Relaxed structures from a DFT study of a regular Si-Si bond near the interface of nitrided SiO2 on Si(001)

They can include metastable forms and reference structures, such as a clean host or a free molecule. Learned potentials proposed many of the starting structures, and made any amorphous part.

A reaction's end (ClH6N9O79Si169), relaxed in r2SCAN:
264
Lattice="12.1738 0 0 0 12.1738 0 0.1774 0.0424 29.7856" pbc="T T T"
O 0.748 5.767 0.129
O 4.863 9.845 0.165
O 7.217 2.592 0.304
Si 10.698 11.72 0.332
Si 1.613 0.289 0.366
Si 8.767 3.046 0.553
O 1.29 3.409 0.641
Si 4.035 5.381 0.55
Si 10.768 7.878 0.594
Si 6.361 10.364 0.606
Si 5.784 1.914 0.664
Si 8.488 6.995 0.728
Si 3.416 9.277 0.721
Si 0.077 6.338 1.555
Si 9.793 1.258 1.733
Si 1.413 2.208 1.747
Si 10.945 9.874 1.806
Si 4.856 3.663 1.901
Si 8.613 4.962 1.882
Si 3.758 7.289 1.873
Si 7.349 8.644 1.903
Si 6.105 0.036 1.998
Si 2.42 10.937 1.965
Si 11.644 1.841 3.1
Si 10.561 5.439 3.088
Si 1.84 6.754 3.121
Si 8.028 0.616 3.215
Si 3.08 2.969 3.25
Si 6.74 4.323 3.196
Si 5.558 7.918 3.241
Si 9.167 9.285 3.244
Si 0.596 10.302 3.244
Si 4.242 11.642 3.297
Si 9.857 7.327 4.444
Si 0.036 0.025 4.529
Si 7.38 2.474 4.532
Si 11.056 3.649 4.521
Si 2.431 4.883 4.485
Si 6.149 6.105 4.599
Si 1.253 8.505 4.585
Si 4.899 9.76 4.568
Si 3.702 1.245 4.687
Si 8.579 11.027 4.659
Si 5.575 1.861 5.949
Si 9.208 3.079 5.889
Si 0.662 4.278 5.912
Si 4.271 5.488 5.88
Si 8.027 6.722 5.868
Si 11.602 7.917 5.918
Si 3.087 9.134 5.926
Si 6.724 10.379 5.939
Si 1.837 0.621 5.952
Si 10.43 11.613 5.959
Si 6.141 0.023 7.306
Si 9.805 1.268 7.286
Si 1.261 2.469 7.292
Si 4.917 3.691 7.276
Si 8.602 4.908 7.261
Si 0.047 6.101 7.277
Si 3.692 7.302 7.276
Si 7.375 8.534 7.254
Si 11.02 9.752 7.285
Si 2.472 10.957 7.286
Si 7.984 0.629 8.637
Si 3.094 3.07 8.645
Si 6.753 4.314 8.621
Si 10.408 5.515 8.647
Si 1.871 6.708 8.648
Si 5.538 7.915 8.617
Si 9.183 9.151 8.635
Si 4.3 11.58 8.64
Si 11.618 1.87 8.655
Si 0.669 10.338 8.657
Si 0.06 0.013 9.978
Si 3.684 1.233 9.988
Si 7.368 2.469 9.961
Si 11.03 3.705 10.004
Si 2.507 4.902 10.024
Si 6.151 6.124 10.02
Si 9.787 7.335 10.019
Si 1.261 8.515 10.035
Si 4.902 9.736 9.986
Si 8.577 10.97 9.997
Si 5.529 1.855 11.296
Si 9.192 3.096 11.321
Si 6.731 10.347 11.33
Si 10.422 11.571 11.334
Si 1.87 0.605 11.362
Si 0.682 4.288 11.379
Si 4.327 5.543 11.403
Si 7.972 6.723 11.397
Si 11.6 7.933 11.404
Si 3.086 9.128 11.391
Si 9.839 1.262 12.62
Si 6.082 12.186 12.633
Si 1.31 2.444 12.711
Si 4.987 3.677 12.678
Si 8.588 4.875 12.743
Si 7.34 8.555 12.744
Si 2.423 10.942 12.747
Si 12.218 6.095 12.752
Si 3.711 7.36 12.826
Si 10.996 9.779 12.76
Si 7.96 0.664 13.852
Si 11.648 1.818 14.041
Si 3.188 3.055 14.014
Si 4.269 11.561 14.037
Si 6.771 4.254 14.11
Si 10.417 5.42 14.123
Si 1.827 6.734 14.143
Si 9.158 9.185 14.098
Si 5.567 7.981 14.196
Si 0.612 10.358 14.193
Si 8.526 11.136 15.306
Si 3.756 1.231 15.382
Si 7.41 2.364 15.36
Si 2.523 4.841 15.362
Si 9.789 7.29 15.373
Si 12.187 0.053 15.53
Si 11.043 3.571 15.49
Si 6.163 6.05 15.496
Si 1.178 8.524 15.594
Si 4.959 9.886 15.551
Si 5.754 1.29 16.625
Si 1.865 0.922 16.741
Si 9.365 2.416 16.674
Si 0.881 3.872 16.706
Si 4.169 5.817 16.724
Si 7.932 6.975 16.723
Si 6.616 11.232 16.695
Si 10.113 12.182 16.693
Si 3.185 8.889 16.799
Si 11.377 8.074 16.884
H 10.794 9.444 16.94
O 3.706 7.356 17.028
O 7.262 8.497 17.007
O 1.389 2.409 17.284
H 5.581 1.85 17.992
O 0.73 4.902 17.959
O 2.329 12.158 18.013
O 9.021 3.217 18.11
O 4.228 5.156 18.219
N 9.961 11.348 18.246
N 3.007 9.485 18.444
O 0.416 10.485 18.389
N 7.181 10.807 18.358
Si 7.042 9.102 18.512
Si 1.96 10.794 18.817
Si 8.406 6.69 19.022
O 5.566 8.718 19.009
Si 8.471 11.667 19.1
Si 11.19 7.47 19.24
Si 11.195 10.579 19.208
O 8.194 1.094 19.295
O 8.133 8.285 19.413
Si 8.381 2.699 19.511
Si 0.838 5.229 19.538
O 7.139 5.846 19.549
Si 4.073 8.726 19.599
Si 3.806 5.58 19.734
N 9.944 6.213 19.676
O 0.43 6.8 19.725
O 6.905 3.289 19.884
O 3.709 7.184 19.939
O 2.336 4.977 20.081
N 10.968 9.024 20.052
O 11.87 4.356 20.278
O 1.973 11.036 20.42
O 11.339 11.71 20.395
Si 6.543 4.731 20.547
O 8.764 11.143 20.613
Si 10.359 4.803 20.702
O 4.944 4.919 20.681
N 9.39 3.302 20.799
O 4.052 9.604 20.965
H 0.809 0.766 21.149
Si 10.079 11.677 21.433
Si 2.935 10.562 21.642
Si 10.738 9.015 21.791
Cl 1.023 1.781 21.909
O 7.335 4.993 21.941
O 9.802 0.898 22.097
O 10.482 5.345 22.246
O 9.428 8.191 22.246
Si 9.299 2.407 22.315
O 3.522 11.913 22.288
O 10.492 10.498 22.431
O 12.042 8.469 22.585
O 2.17 9.702 22.761
O 7.831 2.249 23.029
O 5.856 0.498 23.097
O 10.351 3.021 23.36
Si 7.042 5.647 23.39
Si 10.978 4.494 23.539
O 5.444 5.535 23.472
O 7.432 7.213 23.543
Si 4.313 0.315 23.558
O 0.412 4.449 23.614
Si 0.951 9.1 23.615
Si 8.739 8.168 23.725
Si 6.99 1.234 23.993
O 2.89 5.241 24.002
O 3.86 1.771 24.146
O 8.384 9.655 24.297
O 7.784 4.779 24.541
O 7.938 0.089 24.577
Si 4.364 5.431 24.638
O 1.43 7.901 24.587
O 0.376 10.265 24.563
Si 1.567 4.641 24.716
H 9.658 7.536 24.665
O 4.143 11.4 24.747
O 10.366 5.051 24.924
O 10.296 11.44 25.081
O 6.186 1.961 25.242
Si 8.738 10.997 25.152
Si 4.626 2.458 25.432
O 1.875 3.291 25.543
O 4.656 4.081 25.486
O 4.504 6.788 25.507
Si 8.968 4.639 25.645
Si 11.669 10.912 25.737
O 1.097 5.65 25.867
O 5.35 9.389 25.89
Si 0.893 7.223 25.956
Si 4.35 10.653 26.147
O 9.05 3.138 26.249
O 11.495 7.439 26.217
Si 5.253 7.863 26.464
O 0.36 12.049 26.487
O 2.969 10.006 26.718
O 8.366 10.759 26.706
O 6.732 7.359 26.796
N 3.769 2.042 26.892
O 8.701 5.644 26.861
O 11.262 9.878 26.905
Si 2.286 2.93 27.07
O 1.686 7.782 27.233
O 9.21 8.193 27.246
Si 10.808 8.399 27.315
O 4.852 11.745 27.253
O 10.794 1.482 27.47
Si 8.139 7.009 27.486
Si 9.392 2.262 27.578
O 1.149 2.022 27.733
Si 2.857 8.74 27.735
Si 12.242 0.841 27.757
N 8.229 1.046 27.848
H 7.263 1.342 27.773
O 4.287 7.958 27.766
Si 4.207 0.847 28.044
O 2.339 4.242 28.047
Si 8.44 11.547 28.119
O 9.538 3.308 28.828
O 11.339 8.083 28.795
O 9.86 11.327 28.896
O 2.945 0.414 28.968
O 5.343 1.483 29.006
O 7.293 10.849 29.022
O 7.926 6.801 29.06
H 5.121 5.622 29.176
O 2.552 9.187 29.244
N 0.21 0.106 29.342
Si 2.093 4.698 29.602

A reaction's end (ClH6N9O79Si169), relaxed in r2SCAN:
264
Lattice="12.1738 0 0 0 12.1738 0 0.1774 0.0424 29.7856" pbc="T T T"
O 0.747 5.765 0.126
O 4.862 9.837 0.166
O 7.214 2.59 0.307
Si 10.697 11.711 0.332
Si 1.612 0.283 0.365
Si 4.033 5.376 0.547
Si 8.765 3.042 0.557
O 1.284 3.406 0.642
Si 10.765 7.873 0.589
Si 6.359 10.354 0.613
Si 5.781 1.911 0.665
Si 8.485 6.991 0.729
Si 3.413 9.273 0.718
Si 0.075 6.336 1.552
Si 9.793 1.252 1.731
Si 1.411 2.203 1.745
Si 10.945 9.867 1.806
Si 4.855 3.661 1.901
Si 8.614 4.959 1.883
Si 3.756 7.285 1.869
Si 7.349 8.638 1.909
Si 6.105 0.031 1.998
Si 2.42 10.932 1.964
Si 11.644 1.837 3.098
Si 10.562 5.437 3.087
Si 1.84 6.751 3.118
Si 8.028 0.612 3.214
Si 3.079 2.966 3.248
Si 6.74 4.32 3.195
Si 5.555 7.913 3.241
Si 9.169 9.281 3.245
Si 0.597 10.298 3.243
Si 4.242 11.639 3.297
Si 9.861 7.324 4.444
Si 0.038 0.023 4.528
Si 7.382 2.473 4.53
Si 11.058 3.646 4.519
Si 2.431 4.881 4.482
Si 6.15 6.102 4.598
Si 1.257 8.503 4.583
Si 4.901 9.758 4.566
Si 3.704 1.244 4.686
Si 8.582 11.025 4.658
Si 5.578 1.861 5.946
Si 9.211 3.079 5.887
Si 0.665 4.276 5.91
Si 4.272 5.486 5.878
Si 8.03 6.721 5.865
Si 11.607 7.916 5.916
Si 3.09 9.133 5.925
Si 6.727 10.378 5.936
Si 1.84 0.619 5.951
Si 10.433 11.612 5.958
Si 6.146 0.024 7.302
Si 9.809 1.269 7.284
Si 1.266 2.469 7.291
Si 4.921 3.69 7.274
Si 8.606 4.908 7.259
Si 0.051 6.1 7.275
Si 3.697 7.301 7.274
Si 7.38 8.533 7.251
Si 11.027 9.752 7.281
Si 2.477 10.957 7.284
Si 7.989 0.63 8.634
Si 3.099 3.071 8.644
Si 6.757 4.316 8.617
Si 10.413 5.515 8.645
Si 1.875 6.707 8.646
Si 5.544 7.915 8.614
Si 9.191 9.149 8.629
Si 4.306 11.584 8.635
Si 11.623 1.871 8.654
Si 0.674 10.339 8.655
Si 0.069 0.016 9.977
Si 3.693 1.234 9.987
Si 7.373 2.472 9.958
Si 11.036 3.706 10.004
Si 2.513 4.904 10.023
Si 6.159 6.126 10.018
Si 9.793 7.337 10.015
Si 1.266 8.515 10.03
Si 4.911 9.741 9.977
Si 8.589 10.97 9.988
Si 5.537 1.859 11.296
Si 9.197 3.097 11.318
Si 6.745 10.346 11.317
Si 10.431 11.572 11.329
Si 1.879 0.611 11.361
Si 0.688 4.291 11.378
Si 4.335 5.547 11.4
Si 7.98 6.724 11.396
Si 11.605 7.935 11.401
Si 3.094 9.135 11.379
Si 9.845 1.264 12.615
Si 6.107 12.184 12.619
Si 1.319 2.45 12.713
Si 4.992 3.683 12.679
Si 8.596 4.875 12.742
Si 7.348 8.559 12.739
Si 2.432 10.945 12.74
Si 12.223 6.099 12.752
Si 3.724 7.373 12.814
Si 11.005 9.783 12.756
Si 7.976 0.662 13.855
Si 11.653 1.819 14.034
Si 3.194 3.067 14.02
Si 4.296 11.552 14.008
Si 6.781 4.255 14.111
Si 10.426 5.416 14.126
Si 1.837 6.764 14.126
Si 9.165 9.192 14.093
Si 5.576 7.986 14.194
Si 0.617 10.369 14.191
Si 3.789 1.215 15.343
Si 2.545 4.889 15.348
Si 8.544 11.137 15.315
Si 7.428 2.367 15.36
Si 9.79 7.294 15.363
Si 12.188 0.062 15.529
Si 11.061 3.565 15.493
Si 6.177 6.054 15.494
Si 4.968 9.893 15.546
Si 1.187 8.538 15.594
Si 5.767 1.29 16.614
Si 1.904 0.907 16.69
Si 9.379 2.414 16.686
Si 0.924 3.89 16.673
Si 4.187 5.84 16.726
Si 7.94 6.984 16.723
Si 6.626 11.234 16.69
Si 10.125 12.178 16.719
Si 3.193 8.907 16.804
Si 11.374 8.079 16.871
H 10.789 9.448 16.934
O 3.724 7.377 17.032
O 7.258 8.498 17.015
O 1.549 2.447 17.155
H 5.573 1.852 17.977
O 0.687 4.776 18.029
O 2.335 12.141 17.968
O 9.016 3.233 18.109
O 4.231 5.181 18.223
N 9.964 11.335 18.27
N 3.007 9.497 18.447
O 0.406 10.464 18.404
N 7.184 10.814 18.355
Si 7.042 9.111 18.519
Si 1.95 10.807 18.81
H 11.942 2.899 18.929
Si 8.406 6.692 19.022
O 5.567 8.741 19.027
Si 8.469 11.672 19.108
Si 11.179 7.46 19.223
Si 11.184 10.533 19.227
O 8.203 1.103 19.297
Cl 11.789 1.678 19.282
O 8.127 8.284 19.418
Si 8.392 2.706 19.515
O 7.141 5.843 19.542
Si 0.853 5.255 19.568
Si 4.072 8.756 19.612
Si 3.822 5.609 19.74
N 9.944 6.205 19.683
O 0.451 6.826 19.666
O 6.911 3.289 19.89
O 3.72 7.209 19.957
O 2.352 5.006 20.096
N 10.93 8.981 20.056
O 11.895 4.446 20.398
O 1.974 11.071 20.402
Si 6.55 4.732 20.546
O 11.33 11.568 20.478
O 8.72 11.147 20.626
O 4.952 4.929 20.682
N 9.389 3.321 20.815
Si 10.34 4.832 20.751
O 4.043 9.642 20.975
Si 10.043 11.628 21.463
Si 2.906 10.597 21.634
Si 10.693 8.979 21.797
O 7.341 4.999 21.938
O 9.831 0.886 22.083
Si 9.317 2.391 22.313
O 10.426 5.357 22.303
O 9.399 8.128 22.257
O 3.46 11.956 22.305
O 10.385 10.439 22.475
O 12.018 8.465 22.578
O 2.138 9.72 22.741
O 7.854 2.227 23.037
O 5.834 0.522 23.072
O 10.39 2.996 23.346
Si 7.037 5.626 23.395
O 5.442 5.487 23.47
Si 4.299 0.331 23.556
O 0.406 4.459 23.616
Si 10.971 4.484 23.563
O 7.399 7.196 23.571
Si 0.927 9.109 23.599
Si 8.719 8.133 23.741
Si 6.981 1.224 23.984
O 2.89 5.228 23.996
O 3.845 1.784 24.152
O 8.373 9.618 24.321
O 7.789 4.756 24.537
O 0.346 10.274 24.546
O 7.895 0.049 24.565
Si 4.361 5.421 24.637
O 1.416 7.915 24.575
Si 1.565 4.642 24.716
H 9.637 7.493 24.676
O 4.158 11.408 24.74
O 10.368 5.004 24.963
O 10.268 11.445 25.085
O 6.18 1.957 25.232
Si 8.716 10.975 25.155
Si 4.622 2.459 25.437
O 1.861 3.291 25.546
O 4.647 4.082 25.507
O 4.507 6.791 25.484
Si 8.953 4.614 25.66
Si 11.645 10.909 25.731
O 1.115 5.662 25.864
Si 0.887 7.232 25.945
O 5.351 9.389 25.885
Si 4.356 10.658 26.141
O 11.487 7.427 26.209
O 9.021 3.111 26.259
Si 5.247 7.862 26.453
O 0.342 12.04 26.483
O 2.972 10.017 26.71
O 8.352 10.747 26.712
O 6.721 7.352 26.799
N 3.763 2.036 26.893
O 8.675 5.622 26.87
O 11.242 9.866 26.89
Si 2.278 2.924 27.07
O 1.67 7.807 27.221
O 9.201 8.172 27.242
Si 10.798 8.386 27.308
O 4.858 11.746 27.25
O 10.787 1.473 27.474
Si 8.125 6.996 27.489
Si 9.382 2.246 27.589
O 1.144 2.01 27.729
O 4.272 7.954 27.749
Si 2.851 8.75 27.725
Si 12.235 0.831 27.757
H 7.256 1.324 27.796
N 8.222 1.029 27.865
Si 4.206 0.843 28.045
O 2.331 4.234 28.047
Si 8.438 11.53 28.126
O 9.535 3.299 28.831
O 11.333 8.078 28.788
O 9.862 11.312 28.896
O 2.944 0.406 28.967
O 5.341 1.483 29.006
O 7.294 10.831 29.03
O 7.916 6.797 29.065
H 5.117 5.616 29.171
O 2.552 9.192 29.237
N 0.209 0.097 29.341
Si 2.089 4.693 29.602

A reaction's end (ClH6N9O79Si169), relaxed in r2SCAN:
264
Lattice="12.1738 0 0 0 12.1738 0 0.1774 0.0424 29.7856" pbc="T T T"
O 0.75 5.767 0.126
O 4.863 9.842 0.168
O 7.219 2.591 0.302
Si 10.7 11.714 0.336
Si 1.613 0.283 0.366
Si 4.039 5.377 0.542
Si 8.77 3.042 0.553
O 1.292 3.409 0.64
Si 10.772 7.877 0.592
Si 6.362 10.357 0.607
Si 5.786 1.91 0.66
Si 8.492 6.991 0.728
Si 3.416 9.274 0.72
Si 0.081 6.337 1.553
Si 9.797 1.254 1.732
Si 1.417 2.205 1.743
Si 10.95 9.869 1.809
Si 4.861 3.66 1.895
Si 8.62 4.958 1.881
Si 3.763 7.284 1.867
Si 7.354 8.639 1.902
Si 6.111 0.032 1.995
Si 2.423 10.932 1.965
Si 11.65 1.836 3.096
Si 10.568 5.435 3.085
Si 1.847 6.748 3.117
Si 8.033 0.61 3.212
Si 3.087 2.965 3.243
Si 6.746 4.317 3.19
Si 5.563 7.911 3.237
Si 9.172 9.279 3.244
Si 0.602 10.296 3.244
Si 4.248 11.635 3.293
Si 9.866 7.321 4.441
Si 0.044 0.021 4.524
Si 7.389 2.469 4.526
Si 11.065 3.643 4.517
Si 2.439 4.877 4.479
Si 6.158 6.098 4.593
Si 1.262 8.499 4.581
Si 4.907 9.754 4.562
Si 3.712 1.242 4.679
Si 8.587 11.023 4.655
Si 1.848 0.619 5.943
Si 5.585 1.853 5.939
Si 9.218 3.074 5.884
Si 0.673 4.271 5.907
Si 4.28 5.481 5.872
Si 8.036 6.715 5.863
Si 11.613 7.911 5.914
Si 3.097 9.129 5.92
Si 6.732 10.373 5.933
Si 10.439 11.608 5.954
Si 7.385 8.528 7.247
Si 6.153 0.018 7.298
Si 9.816 1.263 7.28
Si 1.273 2.463 7.286
Si 4.928 3.681 7.264
Si 8.614 4.902 7.256
Si 0.058 6.093 7.272
Si 3.704 7.295 7.267
Si 11.033 9.748 7.277
Si 2.487 10.958 7.272
Si 7.996 0.621 8.629
Si 3.109 3.062 8.636
Si 6.763 4.303 8.608
Si 10.421 5.509 8.643
Si 1.884 6.7 8.64
Si 5.547 7.908 8.608
Si 9.196 9.144 8.624
Si 0.685 10.345 8.641
Si 4.312 11.577 8.631
Si 11.63 1.865 8.65
Si 3.7 1.228 9.983
Si 7.378 2.461 9.951
Si 11.041 3.697 10.001
Si 2.526 4.892 10.014
Si 6.158 6.11 10.003
Si 9.799 7.331 10.01
Si 1.284 8.523 10.007
Si 4.916 9.734 9.974
Si 8.594 10.961 9.986
Si 0.074 12.185 9.975
Si 5.546 1.845 11.291
Si 9.201 3.084 11.314
Si 6.75 10.332 11.315
Si 10.435 11.566 11.328
Si 1.886 0.603 11.358
Si 0.7 4.281 11.367
Si 4.342 5.532 11.399
Si 7.977 6.703 11.377
Si 11.622 7.962 11.369
Si 3.099 9.13 11.377
Si 9.829 1.248 12.617
Si 6.112 12.171 12.616
Si 1.331 2.442 12.715
Si 5.007 3.666 12.677
Si 8.59 4.859 12.731
Si 0.098 6.134 12.692
Si 7.342 8.526 12.722
Si 2.429 10.936 12.742
Si 3.733 7.362 12.807
Si 11.008 9.781 12.759
Si 7.969 0.636 13.873
Si 11.65 1.781 14.027
Si 3.213 3.046 14.023
Si 10.456 5.49 14.026
Si 4.3 11.533 14.003
Si 6.792 4.223 14.127
Si 1.853 6.758 14.125
Si 9.158 9.146 14.067
Si 5.58 7.962 14.193
Si 0.612 10.382 14.205
Si 3.786 1.185 15.348
Si 11.302 3.705 15.307
Si 2.588 4.881 15.34
Si 8.478 11.046 15.29
Si 7.459 2.34 15.384
Si 9.807 7.281 15.369
Si 6.183 6.032 15.499
Si 4.955 9.866 15.541
Si 12.156 0.065 15.576
Si 1.181 8.532 15.588
H 9.997 3.468 16.133
Si 5.772 1.259 16.613
Si 1.905 0.92 16.726
Si 1.01 3.908 16.727
Si 4.199 5.838 16.747
Si 7.948 6.947 16.717
Si 6.595 11.188 16.712
Si 10.034 12.047 16.692
Si 3.178 8.899 16.798
Si 11.391 8.056 16.886
H 10.8 9.422 16.928
Si 9.275 2.22 16.974
O 3.712 7.37 17.03
O 7.273 8.464 17.016
O 1.654 2.477 17.201
H 5.569 1.822 17.976
O 0.764 4.886 17.996
O 2.315 12.163 18.014
O 8.53 3.201 18.109
O 4.215 5.187 18.249
Cl 11.146 2.191 18.274
N 9.904 11.251 18.258
N 2.992 9.505 18.436
O 0.392 10.476 18.39
N 7.144 10.755 18.381
Si 7.017 9.045 18.526
Si 1.931 10.806 18.82
Si 8.391 6.611 19.012
O 5.531 8.667 19.001
Si 8.434 11.608 19.136
Si 11.177 7.442 19.248
Si 11.173 10.551 19.221
O 8.149 1.036 19.365
O 8.07 8.19 19.44
O 7.174 5.668 19.495
Si 8.219 2.655 19.606
Si 0.835 5.214 19.58
Si 4.043 8.744 19.601
N 9.94 6.168 19.662
O 0.418 6.784 19.739
Si 3.782 5.616 19.762
O 3.636 7.216 19.957
O 6.765 3.178 20.131
O 2.333 4.973 20.126
N 10.951 8.989 20.062
O 11.879 4.353 20.351
O 1.949 11.037 20.419
O 11.301 11.677 20.399
Si 6.509 4.712 20.613
O 8.733 11.084 20.647
Si 10.336 4.772 20.708
O 4.927 5.001 20.728
N 9.331 3.291 20.804
O 4.05 9.643 20.956
Si 10.058 11.644 21.44
Si 2.913 10.585 21.637
Si 10.733 8.992 21.802
O 7.336 5.071 21.962
O 9.773 0.871 22.098
Si 9.293 2.387 22.319
O 10.44 5.323 22.254
O 9.426 8.165 22.27
O 3.474 11.947 22.297
O 10.484 10.474 22.447
O 12.045 8.456 22.592
O 2.17 9.706 22.759
O 5.844 0.509 23.095
O 7.838 2.255 23.063
O 10.394 2.982 23.328
Si 7.037 5.675 23.426
Si 10.976 4.473 23.53
O 5.441 5.541 23.5
Si 4.302 0.319 23.559
O 0.411 4.444 23.6
O 7.418 7.239 23.603
Si 0.952 9.102 23.614
Si 8.744 8.17 23.75
Si 6.979 1.235 24.003
O 2.885 5.239 24.007
O 3.845 1.772 24.154
O 8.398 9.662 24.308
O 7.919 0.084 24.59
O 7.777 4.786 24.561
O 1.435 7.912 24.596
O 0.371 10.272 24.556
Si 1.558 4.638 24.711
Si 4.353 5.432 24.655
H 9.663 7.537 24.689
O 4.146 11.393 24.74
O 10.366 5.012 24.923
O 10.296 11.463 25.085
Si 8.741 11.005 25.159
O 6.172 1.959 25.25
Si 4.614 2.458 25.439
O 1.861 3.288 25.544
O 4.641 4.079 25.501
O 4.488 6.787 25.529
Si 8.967 4.63 25.654
Si 11.667 10.918 25.734
O 1.086 5.649 25.858
O 5.354 9.385 25.894
Si 0.894 7.223 25.957
Si 4.351 10.648 26.143
O 11.497 7.441 26.223
O 9.037 3.127 26.256
Si 5.255 7.86 26.474
O 0.364 12.048 26.488
O 2.97 9.999 26.714
O 8.375 10.757 26.712
O 6.733 7.346 26.799
N 3.757 2.038 26.896
O 8.72 5.642 26.869
O 11.254 9.881 26.897
Si 2.276 2.929 27.071
O 1.695 7.769 27.237
O 4.848 11.743 27.248
O 9.209 8.191 27.256
Si 10.807 8.403 27.317
O 10.789 1.47 27.47
Si 8.142 7.003 27.489
Si 9.389 2.253 27.583
O 1.141 2.023 27.74
Si 2.86 8.737 27.737
Si 12.24 0.837 27.76
H 7.26 1.334 27.788
O 4.295 7.965 27.78
N 8.226 1.039 27.86
Si 4.203 0.842 28.044
O 2.333 4.244 28.043
Si 8.442 11.54 28.126
O 9.544 3.301 28.83
O 11.345 8.094 28.796
O 9.86 11.318 28.905
O 2.944 0.405 28.968
O 5.343 1.479 29.003
O 7.292 10.839 29.022
O 7.925 6.793 29.064
H 5.123 5.616 29.167
O 2.55 9.189 29.244
N 0.211 0.1 29.343
Si 2.094 4.697 29.599
